Relaxed surfaces of Cs3MgI5 (I4/mcm)

Miller indices refer to the conventional cell with roughly a = 10.2 Å, c = 16.4 Å. A slab's termination, or an adsorbate's site, needn't be the most stable one. Unless it was free, the lattice is the bulk crystal's, which may come from another functional.

A (100) slab (18 Cs, 30 I and 6 Mg atoms), relaxed in r2SCAN+rVV10:
54
Lattice="10.0291 0 0 0 16.6745 0 0 0 29.467" pbc="T T F"
Cs 8.569 0 8.168
I 1.631 2.554 8.17
I 8.398 5.784 8.17
Cs 1.46 8.337 8.168
I 8.398 10.891 8.17
I 1.631 14.121 8.17
I 5.165 0 9.639
Mg 0 4.169 9.601
I 4.864 8.337 9.639
Mg 0 12.506 9.601
Cs 5.015 4.169 9.915
Cs 5.015 12.506 9.915
Cs 1.632 0 11.165
I 8.569 2.501 11.203
I 1.46 5.836 11.203
Cs 8.397 8.337 11.165
I 1.46 10.838 11.203
I 8.569 14.173 11.203
Cs 6.561 0 13.181
I 3.474 2.535 13.221
I 6.555 5.803 13.221
Cs 3.468 8.337 13.181
I 6.555 10.872 13.221
I 3.474 14.14 13.221
I 0 0 14.734
Cs 0 4.169 14.734
Mg 5.015 4.169 14.734
I 0 8.337 14.734
Cs 0 12.506 14.734
Mg 5.015 12.506 14.734
I 6.555 2.535 16.246
I 3.474 5.803 16.246
I 3.474 10.872 16.246
I 6.555 14.14 16.246
Cs 3.468 0 16.286
Cs 6.561 8.337 16.286
Cs 8.397 0 18.302
I 1.46 2.501 18.264
I 8.569 5.836 18.264
Cs 1.632 8.337 18.302
I 8.569 10.838 18.264
I 1.46 14.173 18.264
Cs 5.015 4.169 19.552
Cs 5.015 12.506 19.552
I 4.864 0 19.828
I 5.165 8.337 19.828
Mg 0 4.169 19.866
Mg 0 12.506 19.866
Cs 1.46 0 21.299
I 8.398 2.554 21.297
I 1.631 5.784 21.297
Cs 8.569 8.337 21.299
I 1.631 10.891 21.297
I 8.398 14.121 21.297

A (101) slab (24 Cs, 40 I and 8 Mg atoms), relaxed in r2SCAN+rVV10 with the first 42 atoms held:
72
Lattice="10.9454 0 0 -1.7558 17.8293 0 0 0 33.5779" pbc="T T F"
I 6.351 2.368 12.492
I 1.033 6.829 12.487
I 5.318 6.822 12.496
I 0 11.283 12.492
I -1.033 15.737 12.496
I 5.628 15.744 12.487
Cs 8.648 8.537 13.795
Cs 2.297 17.451 13.795
I 2.124 2.827 14.173
I 6.718 11.741 14.173
Cs 9.526 0.732 14.64
Mg 0.878 5.189 14.64
Cs 3.175 9.646 14.64
Mg 5.473 14.104 14.64
I 9.177 4.833 15.108
I 2.826 13.748 15.108
Cs 5.447 4.545 15.486
Cs -0.904 13.46 15.486
I 5.983 0.838 16.784
I 2.124 6.267 16.794
I 6.351 8.01 16.789
I -0.368 9.752 16.784
I 6.718 15.182 16.794
I 0 16.924 16.789
Cs 2.66 2.56 18.092
Cs 7.254 11.474 18.092
I 9.875 2.272 18.47
I 3.525 11.186 18.47
Mg 7.229 1.916 18.938
Cs 9.526 6.373 18.938
Mg 0.878 10.83 18.938
Cs 3.175 15.288 18.938
I 5.983 4.278 19.405
I -0.368 13.193 19.405
Cs 4.053 7.483 19.783
Cs 8.648 16.398 19.783
I 2.789 0.283 21.082
I 7.073 0.276 21.091
I 1.756 4.736 21.086
I 0.723 9.19 21.091
I 7.384 9.197 21.082
I 6.351 13.651 21.086
I 8.989 15.915 8.272
I 3.931 6.97 8.398
I 4.737 14.252 8.353
Cs 5.656 17.678 9.224
Cs 0.998 9.289 9.473
I 8.082 8.687 9.795
I 3.569 0.055 9.968
Mg 5.379 8.355 10.221
Mg -0.845 17.319 10.25
Cs 7.566 12.937 10.448
I 10.566 1.883 10.709
Cs 3.259 3.877 10.7
I 4.197 10.69 10.908
Cs 2.261 14.044 11.021
Cs 8.569 5.038 11.238
Cs 10.482 2.066 22.34
Cs 4.09 10.891 22.557
I 2.154 14.244 22.67
Cs 4.847 3.228 22.878
I 8.486 5.221 22.869
Cs 9.73 11.997 23.13
Mg 7.196 7.615 23.328
Mg 0.972 16.579 23.357
I 4.537 7.05 23.61
I 9.214 16.247 23.782
Cs 5.352 15.645 24.105
Cs 0.695 7.256 24.354
I 4.176 0.134 25.18
I 1.613 10.682 25.225
I 8.307 9.019 25.306

A (110) slab (12 Cs, 20 I and 4 Mg atoms), relaxed in r2SCAN+rVV10 with the first 10 atoms held:
36
Lattice="10.9454 0 0 -1.7558 10.8036 0 0 0 29.1797" pbc="T T F"
Cs 2.297 2.701 13.887
I 8.822 6.461 13.898
I 4.963 9.744 13.898
I 0 0 15.282
Cs 7.77 2.701 15.282
I 4.595 5.402 15.282
Cs 1.419 8.103 15.282
I 4.227 1.06 16.665
I 0.368 4.342 16.665
Cs 6.892 8.103 16.677
I 0.084 0.099 8.202
I 4.511 5.303 8.202
Cs 7.77 2.701 8.538
Cs 1.419 8.103 8.538
I 8.936 6.364 9.491
I 4.848 9.841 9.491
Cs 2.297 2.701 9.55
Cs 5.52 6.489 11.646
Cs 8.265 9.716 11.646
Mg 5.469 0.003 11.752
I 5.607 2.717 11.823
I 9.934 2.685 11.823
Mg -0.875 5.399 11.752
I 1.783 5.97 11.823
I 1.056 10.236 11.823
Cs 0.919 1.08 18.765
Cs 3.676 4.322 18.765
Mg 5.422 0.043 18.926
I 8.126 0.526 18.88
I 7.414 4.876 18.88
Mg -0.828 5.359 18.926
I -0.784 8.105 18.88
I 3.623 8.101 18.88
Cs 6.892 8.103 20.943
I 4.127 1.145 21.002
I 0.468 4.257 21.002

A (112) slab (12 Cs, 20 I and 4 Mg atoms), relaxed in r2SCAN+rVV10 with the first 12 atoms held:
36
Lattice="10.9454 0 0 0 14.1833 0 0 0 27.1952" pbc="T T F"
I 6.718 1.384 11.956
Cs 10.042 3.546 11.959
I 6.718 5.708 11.956
Cs 3.175 0 13.598
Cs 3.175 7.092 13.598
Cs 8.648 8.487 13.598
I 1.033 10.637 13.592
I 5.318 10.637 13.603
Cs 8.648 12.788 13.598
I 10.578 1.384 15.239
Cs 7.254 3.546 15.236
I 10.578 5.708 15.239
I 5.78 3.654 8.134
Cs 2.481 1.593 8.46
Cs 7.549 7.145 8.672
I 4.116 8.418 9.88
Cs 0.919 10.602 9.867
I 4.112 12.781 9.855
I 8.046 10.616 10.264
I 10.77 7.038 10.639
Mg 5.499 3.539 10.837
I 0.113 0.046 10.868
Mg 5.381 10.611 10.854
I 2.874 3.615 11.525
I 3.477 3.477 15.67
I 6.237 7.046 16.327
Mg 0.969 10.664 16.341
Mg 0.851 3.553 16.358
I 6.526 0.053 16.557
I 9.25 10.659 16.931
I 2.238 8.494 17.34
Cs 5.431 10.673 17.328
I 2.235 12.857 17.315
Cs 9.747 14.13 18.523
Cs 3.87 5.499 18.735
I 0.571 3.438 19.062

A (211) slab (18 Cs, 30 I and 6 Mg atoms), relaxed in r2SCAN+rVV10 with the first 26 atoms held:
54
Lattice="10.9454 0 0 -2.8389 17.6892 0 0 0 30.9297" pbc="T T F"
Mg 7.229 8.476 12.521
Cs 0.336 17.321 12.521
I 2.124 3.631 12.761
I 3.88 15.262 13.131
I 6.351 2.106 13.604
I 2.789 10.945 13.602
I 7.073 10.956 13.606
I 5.983 6.638 14.077
I 10.578 0.58 14.447
Cs 9.526 4.58 14.687
Mg 2.634 13.425 14.687
I -0.013 13.963 14.922
Cs 7.203 14.398 15.113
Cs -0.542 10.088 15.574
I 1.756 7.054 15.77
Cs 4.053 4.021 15.965
Cs 4.416 17.4 16.426
I 3.525 0.146 16.617
Mg 0.878 0.684 16.852
Cs 4.931 9.529 16.852
I 3.88 13.529 17.093
I 8.474 7.47 17.462
I 0.723 3.164 17.938
I 7.384 3.153 17.933
I 8.106 12.003 17.935
I 7.739 16.536 18.408
Cs -0.83 7.551 8.688
I 2.328 5.399 8.811
I 1.352 0.95 9.378
I 1.803 10.156 9.357
I 6.229 8.369 9.99
Mg 1.037 3.474 10.255
I 9.292 4.095 10.409
Cs 4.923 12.166 10.66
Cs 5.506 4.479 10.892
Cs 8.882 0.248 11.185
I 7.94 14.674 11.248
Cs -0.561 11.89 11.646
Cs 2.707 7.516 12.124
I -1.037 7.968 12.416
I 1.366 10.397 18.701
Cs 0.367 14.336 18.874
Mg 7.266 5.624 19.111
I 4.573 6.098 19.17
Cs 0.833 6.626 19.443
I 3.155 16.788 19.927
Cs 4.224 2.263 20.036
Cs 5.508 13.968 20.511
Cs 8.949 9.641 20.831
I 5.193 10.162 20.759
Mg 2.527 10.525 21.245
I 8.547 5.817 21.449
I 2.046 13.047 22.069
I 1.256 8.602 22.643

A (301) slab (24 Cs, 40 I and 8 Mg atoms), relaxed in r2SCAN+rVV10 with the first 37 atoms held:
72
Lattice="10.0291 0 0 -5.0146 25.5095 0 0 0 31.4936" pbc="T T F"
I 0 16.349 12.469
Cs 3.494 24.823 12.617
I 3.486 10.358 12.827
I 1.529 1.799 13.107
Cs 0 20.436 13.288
Mg 5.015 20.436 13.288
I 6.544 13.565 13.47
I 8.5 5.006 13.75
Cs 3.494 16.05 13.96
I 0 24.524 14.108
Cs 1.521 7.488 14.256
I -3.486 18.532 14.466
I -1.529 9.973 14.746
Mg 0 3.102 14.927
Cs 5.015 3.102 14.927
I 3.486 21.74 15.109
I 1.529 13.18 15.389
Cs -3.494 24.225 15.599
I 5.015 7.189 15.747
Cs -1.521 15.662 15.895
I 8.5 1.197 16.105
I 1.529 18.148 16.385
Mg 0 11.276 16.566
Cs 5.015 11.276 16.566
I 1.529 4.405 16.748
I -1.529 21.355 17.028
Cs 8.508 6.89 17.238
I 5.015 15.363 17.386
Cs 1.521 23.837 17.533
I 1.529 9.372 17.744
I 3.486 0.813 18.023
Mg 0 19.451 18.205
Cs 5.015 19.451 18.205
I -1.529 12.579 18.387
I 6.544 4.02 18.666
Cs 1.521 15.064 18.877
I 5.015 23.538 19.025
I 3.153 3.216 8.257
I 6.64 6.024 8.926
Cs 3.471 8.285 9.271
I 9.858 0.175 9.363
I 6.593 10.989 9.836
Mg 4.979 4.147 9.981
Cs -0.194 3.902 10.108
Cs -1.66 25.425 10.311
I 3.428 14.213 10.548
I 0.115 8.349 10.848
Cs 6.584 16.615 10.965
I 6.332 2.198 11.323
I 3.451 19.101 11.539
Mg 4.994 12.265 11.58
Cs 0.013 12.162 11.748
I 3.559 5.487 11.945
Cs 6.609 7.894 12.243
I -3.33 22.263 12.206
Cs 3.433 6.451 19.175
I -1.58 17.528 19.428
Cs -0.02 2.12 19.591
I 6.426 8.972 19.625
Mg 5.016 2.102 19.886
I 1.547 20.685 20.045
Cs -1.565 23.322 20.439
I 3.379 12.209 20.51
I -0.123 6.088 20.745
Cs 6.381 14.54 20.764
I 6.588 0.204 21.006
Cs 0.04 9.83 21.234
I 3.401 3.395 21.637
Mg 5.063 10.298 21.599
Cs 6.47 5.827 22.111
I 3.518 8.381 22.72
I 6.993 11.553 23.052

A (102) slab (24 Cs, 40 I and 8 Mg atoms), relaxed in r2SCAN+rVV10 with the first 36 atoms held:
72
Lattice="10.0291 0 0 0 26.084 0 0 0 30.467" pbc="T T F"
I 1.529 6.391 12.66
Cs 1.521 10.355 12.658
I 8.5 19.433 12.66
Cs 8.508 23.397 12.658
I 6.544 0.444 13.35
I 3.486 13.486 13.35
Cs 0 2.665 13.631
Mg 5.015 2.665 13.631
I 5.015 9.186 13.631
Cs 0 15.707 13.631
Mg 5.015 15.707 13.631
I 5.015 22.228 13.631
I 6.544 4.886 13.911
I 3.486 17.928 13.911
Cs 8.508 8.016 14.603
I 8.5 11.981 14.601
Cs 1.521 21.058 14.603
I 1.529 25.023 14.601
I 3.486 2.535 15.866
Cs 3.494 6.499 15.864
I 6.544 15.577 15.866
Cs 6.535 19.541 15.864
I 1.529 9.629 16.556
I 8.5 22.671 16.556
I 0 5.33 16.836
Mg 0 11.851 16.836
Cs 5.015 11.851 16.836
I 0 18.372 16.836
Mg 0 24.893 16.836
Cs 5.015 24.893 16.836
I 8.5 1.03 17.117
I 1.529 14.072 17.117
Cs 6.535 4.16 17.809
I 6.544 8.125 17.807
Cs 3.494 17.202 17.809
I 3.486 21.167 17.807
I 2.247 8.328 8.944
I 7.782 21.37 8.944
I 8.856 4.848 9.503
I 1.173 17.89 9.503
Cs 7.039 1.693 9.595
Cs 2.99 14.735 9.595
Mg 0.298 6.999 10.265
Mg 9.731 20.041 10.265
I 0.042 0.156 10.698
I 9.987 13.198 10.698
Cs 5.134 6.607 10.782
Cs 4.895 19.649 10.782
I 8.372 8.821 10.876
I 1.657 21.863 10.876
I 3.679 2.846 11.26
I 6.35 15.888 11.26
Cs 6.561 11.977 11.418
Cs 3.468 25.019 11.418
Cs 1.547 2.539 19.049
Cs 8.482 15.581 19.049
I 8.694 11.67 19.208
I 1.335 24.712 19.208
I 3.357 5.694 19.591
I 6.672 18.736 19.591
Cs 0.12 7.908 19.685
Cs 9.909 20.95 19.685
I 4.973 1.318 19.769
I 5.057 14.359 19.769
Mg 5.313 7.516 20.202
Mg 4.716 20.558 20.202
Cs 2.024 12.822 20.872
Cs 8.005 25.864 20.872
I 3.842 9.668 20.964
I 6.187 22.71 20.964
I 7.261 6.188 21.523
I 2.768 19.23 21.523

A (111) slab (24 Cs, 40 I and 8 Mg atoms), relaxed in r2SCAN+rVV10 with the first 24 atoms held:
72
Lattice="14.1833 0 0 -7.0917 18.1199 0 0 0 29.4319" pbc="T T F"
I 3.546 10.545 12.803
I 0 7.672 13.084
I 7.092 7.672 13.084
Cs -5.697 16.732 13.084
Cs -1.395 16.732 13.084
I 10.637 4.8 13.366
I 8.475 0.943 14.076
I 12.8 0.943 14.076
I -3.546 13.555 14.083
Cs 3.546 7.126 14.368
Mg 3.546 2.448 14.716
Mg 10.637 2.448 14.716
Cs 0 11.508 14.716
Cs 7.092 11.508 14.716
Cs 3.546 15.89 15.064
I -3.546 9.462 15.349
I 1.384 3.953 15.356
I 5.708 3.953 15.356
I 3.546 0.097 16.066
Cs -1.395 6.284 16.347
Cs 8.487 6.284 16.347
I 0 15.344 16.347
I 7.092 15.344 16.347
I 3.546 12.472 16.629
Cs 3.451 0.622 8.589
Mg 10.542 5.205 8.787
I 8.468 6.839 8.756
I 3.229 12.156 8.794
Cs -0.054 14.358 8.76
I -1.244 6.301 8.856
I 9.948 2.691 9.055
I -0.102 17.963 9.677
I 0.047 0.494 9.937
Cs 1.34 8.889 9.948
Cs 5.667 9.023 9.953
I -3.581 15.212 10.066
I 3.572 5.912 10.568
I -1.371 11.413 10.829
I 8.414 11.332 10.944
Cs 3.627 17.657 10.937
Mg -3.62 12.858 11.444
Mg 3.547 12.881 11.412
Cs 6.958 4.015 11.541
Cs 0.237 3.942 11.642
Cs 10.646 8.308 11.724
I 3.657 1.772 12.107
I 5.657 14.431 12.066
I 1.428 14.417 12.212
I 5.664 8.6 17.22
I 10.526 3.125 17.325
I 1.434 8.586 17.366
Cs -3.554 14.708 17.708
Cs -0.237 0.955 17.79
Cs 7.226 0.881 17.891
Mg 3.545 10.136 18.019
Mg -3.471 10.158 17.988
Cs 3.465 5.359 18.495
I -1.323 11.684 18.488
I 8.463 11.603 18.603
I 3.519 17.104 18.864
I 10.673 7.804 19.366
I -0.047 4.403 19.494
Cs 1.425 13.994 19.479
Cs 5.752 14.128 19.484
I 7.194 5.054 19.755
I 4.235 2.206 20.377
I 3.863 10.86 20.638
I -5.848 16.716 20.576
Mg -3.45 17.812 20.645
Cs 7.146 8.659 20.672
I -1.377 16.178 20.676
Cs 10.732 4.275 20.843

A (213) slab (18 Cs, 30 I and 6 Mg atoms), relaxed in r2SCAN+rVV10 with the first 23 atoms held:
54
Lattice="10.9454 0 0 4.5948 21.9501 0 0 0 30.353" pbc="T T F"
Mg 5.473 10.31 12.559
Cs 7.77 21.285 12.559
I 10.945 13.747 13.431
Cs 3.175 6.209 14.304
Mg 5.473 17.184 14.304
I 10.578 0.272 14.49
Cs 8.648 7.561 14.647
I 6.718 14.827 14.799
I 13.771 17.039 14.873
Cs 7.254 2.369 15.019
I 5.318 9.644 15.182
I 11.978 9.647 15.171
I 10.945 20.621 15.177
Cs 10.042 16.922 15.334
I 3.525 2.252 15.48
I 10.578 4.464 15.554
Cs 8.648 11.73 15.706
I 6.718 19.019 15.863
Mg 0.878 2.107 16.049
Cs 3.175 13.082 16.049
I 6.351 5.544 16.922
Mg 11.823 8.981 17.794
Cs 14.121 19.956 17.794
I 6.581 4.035 8.291
Cs 7.603 7.401 9.691
Mg 5.529 3.309 10.644
I 2.869 2.933 11.086
I 4.194 8.408 11.083
I 6.744 0.914 11.354
Cs 13.349 15.592 11.415
I 10.854 6.907 11.55
Cs 11.928 10.518 11.572
Cs 10.053 3.356 11.715
I 5.548 18.058 11.66
I 8.118 10.464 11.948
I 4.189 12.624 12.042
Cs 13.253 19.927 12.449
I 6.563 5.057 12.522
I 10.595 14.153 17.749
I 2.219 6.663 18.164
I 9.175 8.767 18.349
Cs 8.437 21.16 18.278
I 0.68 1.471 18.651
I 6.44 12.39 18.728
Cs 5.371 8.817 18.837
I 10.731 18.319 18.847
I 3.444 15.892 18.944
Cs 3.916 3.656 19.016
I 13.084 10.871 19.264
Cs 7.282 16.104 19.35
Mg 11.781 15.869 19.586
I 5.97 19.458 20.244
Cs 9.641 11.869 20.635
I 10.592 15.249 21.921
